Relaxed structures: P63/mmc Ti(10-11) on Cmcm NaAlF4(010)

5 cells of Ti(10-11) on 4 of NaAlF4(010), with [1-543] along [20-1]; the film is strained by −1.4% and −1.5% in the plane and +1.9% along its normal. The learned potential PET-MAD placed the film on the substrate, for up to three pairs of terminations. DFT then relaxed up to 6 Å on each side of the interface, with the rest of the substrate held and the rest of the film rigid, and the same atoms of each slab alone.

The interface (Al24F96Na24Ti60), relaxed in r2SCAN+rVV10:
204
Lattice="7.2127 5.2148 0 -7.2127 5.2148 0 0 0 48" pbc="T T F"
F -0.002 0.036 7.234
F -0.001 2.583 7.245
Na -5.412 3.917 7.226
Na -1.806 3.917 7.226
Na 1.801 3.917 7.226
Na 5.407 3.917 7.226
F -3.608 5.251 7.234
F -0.002 5.251 7.234
F 3.605 5.251 7.234
F -3.607 7.798 7.245
F -0.001 7.798 7.245
F 3.606 7.798 7.245
Al 0 1.304 8.449
Al -3.607 6.519 8.449
Al 0 6.519 8.449
Al 3.606 6.519 8.449
F -5.41 6.516 8.544
F -1.804 6.516 8.544
F 1.802 6.516 8.544
F 5.409 6.516 8.544
F -3.607 5.211 9.748
F 0 5.211 9.748
F 3.606 5.211 9.748
F 0 10.426 9.748
F -0.002 2.602 9.756
F -3.609 7.816 9.756
F -0.002 7.816 9.756
F 3.604 7.816 9.756
F -5.409 3.912 10.958
Al -3.606 3.911 11.023
F -1.803 3.912 10.958
Al 0.001 3.911 11.023
F 1.803 3.912 10.958
Al 3.607 3.911 11.023
F 5.41 3.912 10.958
Al 0.001 9.126 11.023
F -3.606 2.666 12.286
F 0 2.666 12.286
F 3.606 2.666 12.286
F -3.606 5.156 12.286
F 0 5.156 12.286
F 3.606 5.156 12.286
F 0 7.881 12.286
F 0 10.371 12.286
Na -1.803 1.304 12.639
Na 1.803 1.304 12.639
Na -1.803 6.519 12.639
Na 1.803 6.519 12.639
Na -3.606 3.911 14.254
Na 0 3.911 14.254
Na 3.606 3.911 14.254
Na 0 9.126 14.254
F -1.803 2.549 14.608
F 1.803 2.549 14.608
F -5.41 5.274 14.608
F -1.803 5.274 14.608
F 1.803 5.274 14.608
F 5.41 5.274 14.608
F -1.803 7.764 14.608
F 1.803 7.764 14.608
Al -1.803 1.304 15.872
F 0 1.304 15.935
Al 1.803 1.304 15.872
F -3.606 6.519 15.935
Al -1.803 6.519 15.872
F 0 6.518 15.935
Al 1.803 6.519 15.872
F 3.606 6.519 15.935
F -1.803 2.607 17.138
F 1.803 2.607 17.138
F -5.41 5.215 17.138
F -1.803 5.215 17.138
F 1.803 5.215 17.138
F 5.409 5.215 17.138
F -1.803 7.822 17.138
F 1.803 7.822 17.138
F -3.606 3.911 18.341
F 0 3.911 18.341
F 3.606 3.911 18.341
F 0 9.126 18.341
Al -5.41 3.911 18.405
Al -1.803 3.911 18.405
Al 1.803 3.911 18.405
Al 5.409 3.911 18.405
F -1.803 2.666 19.669
F 1.803 2.666 19.669
F -5.41 5.156 19.669
F -1.803 5.156 19.669
F 1.803 5.156 19.669
F 5.41 5.156 19.669
F -1.803 7.881 19.669
F 1.803 7.881 19.669
Na 0 1.304 20.022
Na -3.606 6.519 20.022
Na 0 6.518 20.022
Na 3.606 6.519 20.022
Na -5.41 3.911 21.637
Na -1.803 3.911 21.637
Na 1.803 3.911 21.637
Na 5.409 3.911 21.637
F 0 0.059 21.991
F 0 2.549 21.991
F -3.606 5.274 21.991
F 0 5.274 21.991
F 3.606 5.274 21.991
F -3.606 7.764 21.991
F 0 7.764 21.991
F 3.606 7.764 21.991
Al -0.007 1.287 23.258
F -1.803 1.465 23.327
F -5.409 6.403 23.35
F 1.803 6.405 23.349
Al -3.6 6.497 23.265
Al -0.007 6.496 23.265
Al 3.614 6.502 23.258
F -1.804 6.667 23.34
F -3.408 5.028 24.362
F -0.198 5.026 24.361
F 3.801 5.061 24.359
F -0.193 10.277 24.359
F 0.122 2.471 24.67
F -3.732 7.678 24.674
F 0.124 7.677 24.673
F 3.485 7.684 24.672
F -5.439 4.165 25.615
F 1.835 4.168 25.618
F -1.802 8.829 25.741
Al -3.625 3.929 25.796
Al 0.02 3.929 25.796
Al 3.631 3.965 25.787
Al -0.022 9.179 25.786
F -1.803 3.556 25.892
F -0.173 0.173 26.774
F -3.474 5.358 26.754
F -0.131 5.357 26.755
F 3.786 5.391 26.772
Na -5.387 6.372 27.045
Na 1.783 6.37 27.043
Na -1.802 6.699 27.023
Na -1.796 1.58 27.201
F -3.989 2.914 27.229
F 0.386 2.914 27.227
F 3.51 2.921 27.239
F 0.104 8.135 27.238
Ti 0.965 3.004 29.492
Ti 3.87 2.983 29.512
Ti -0.239 8.195 29.508
Ti 2.671 8.216 29.481
Ti -1.789 3.037 30.023
Ti -0.254 0.643 30.1
Ti 3.9 5.862 30.091
Ti -4.66 5.878 30.193
Ti -1.778 5.947 30.184
Ti 1.095 5.882 30.193
Ti 5.426 4.145 31.754
Ti 2.562 4.191 31.848
Ti 1.08 9.405 31.849
Ti -3.188 4.22 31.938
Ti -0.381 4.219 31.939
Ti 1.091 1.827 32.193
Ti 2.57 7.045 32.188
Ti -1.777 1.72 32.35
Ti -3.196 7.035 32.256
Ti -0.359 7.036 32.256
Ti -4.678 5.451 34.131
Ti 1.119 5.451 34.129
Ti 3.967 5.426 34.151
Ti 6.899 5.426 34.152
Ti -1.779 5.459 34.196
Ti -3.217 3.027 34.483
Ti -0.332 3.027 34.483
Ti 2.553 3.027 34.483
Ti -1.774 8.242 34.483
Ti 1.111 8.242 34.483
Ti -1.779 1.446 36.422
Ti 1.107 1.446 36.422
Ti -3.221 6.661 36.422
Ti -0.336 6.661 36.422
Ti 2.549 6.661 36.422
Ti -4.654 4.231 36.733
Ti -1.769 4.231 36.733
Ti 1.116 4.231 36.733
Ti 4.002 4.231 36.733
Ti -0.326 9.445 36.733
Ti -3.218 2.634 38.665
Ti -0.332 2.634 38.665
Ti 2.553 2.634 38.665
Ti -1.775 7.848 38.665
Ti 1.11 7.848 38.665
Ti -6.086 5.429 39.059
Ti -3.201 5.429 39.059
Ti -0.316 5.429 39.059
Ti 2.569 5.429 39.059
Ti 5.454 5.429 39.059
Ti -4.657 3.764 40.791
Ti -1.772 3.764 40.791
Ti 1.113 3.764 40.791
Ti 3.998 3.764 40.791
Ti -0.329 8.979 40.791
Ti -0.317 1.338 41.12
Ti -4.644 6.553 41.12
Ti -1.759 6.553 41.12
Ti 1.126 6.553 41.12
Ti 4.011 6.553 41.12

The strained slab of P63/mmc Ti(10-11) alone (Ti60), relaxed in r2SCAN+rVV10:
60
Lattice="7.2127 5.2148 0 -7.2127 5.2148 0 0 0 25.6" pbc="T T F"
Ti -1.696 2.624 7.076
Ti 1.19 2.623 7.078
Ti -3.137 7.838 7.076
Ti -0.254 7.839 7.077
Ti 2.633 7.838 7.078
Ti -0.248 0.248 7.437
Ti -4.574 5.463 7.437
Ti -1.69 5.463 7.437
Ti 1.195 5.463 7.438
Ti 4.081 5.463 7.437
Ti -3.135 3.773 9.234
Ti -0.249 3.773 9.234
Ti 2.635 3.772 9.233
Ti -1.692 8.988 9.234
Ti 1.193 8.987 9.233
Ti -1.686 1.361 9.573
Ti 1.199 1.359 9.574
Ti -3.129 6.575 9.573
Ti -0.244 6.574 9.574
Ti 2.642 6.574 9.574
Ti -4.574 5.025 11.528
Ti -1.689 5.025 11.528
Ti 1.196 5.025 11.529
Ti 4.081 5.025 11.528
Ti -0.247 10.24 11.528
Ti -3.127 2.597 11.836
Ti -0.242 2.597 11.836
Ti 2.643 2.597 11.836
Ti -1.684 7.812 11.836
Ti 1.201 7.812 11.836
Ti 1.197 1.017 13.775
Ti -3.131 6.231 13.775
Ti -0.246 6.231 13.775
Ti 2.639 6.231 13.775
Ti 5.524 6.231 13.775
Ti -4.564 3.801 14.085
Ti -1.679 3.801 14.085
Ti 1.207 3.801 14.085
Ti 4.092 3.801 14.085
Ti -0.236 9.016 14.085
Ti -0.242 2.204 16.018
Ti 2.643 2.204 16.018
Ti -1.685 7.419 16.018
Ti 1.2 7.419 16.018
Ti 4.085 7.419 16.018
Ti -5.996 4.999 16.412
Ti -3.111 4.999 16.412
Ti -0.226 4.999 16.412
Ti 2.659 4.999 16.412
Ti 5.544 4.999 16.412
Ti -4.567 3.334 18.143
Ti -1.682 3.334 18.143
Ti 1.203 3.334 18.143
Ti 4.088 3.334 18.143
Ti -0.239 8.549 18.143
Ti -0.227 0.908 18.473
Ti -4.554 6.123 18.473
Ti -1.669 6.123 18.473
Ti 1.216 6.123 18.473
Ti 4.101 6.123 18.473
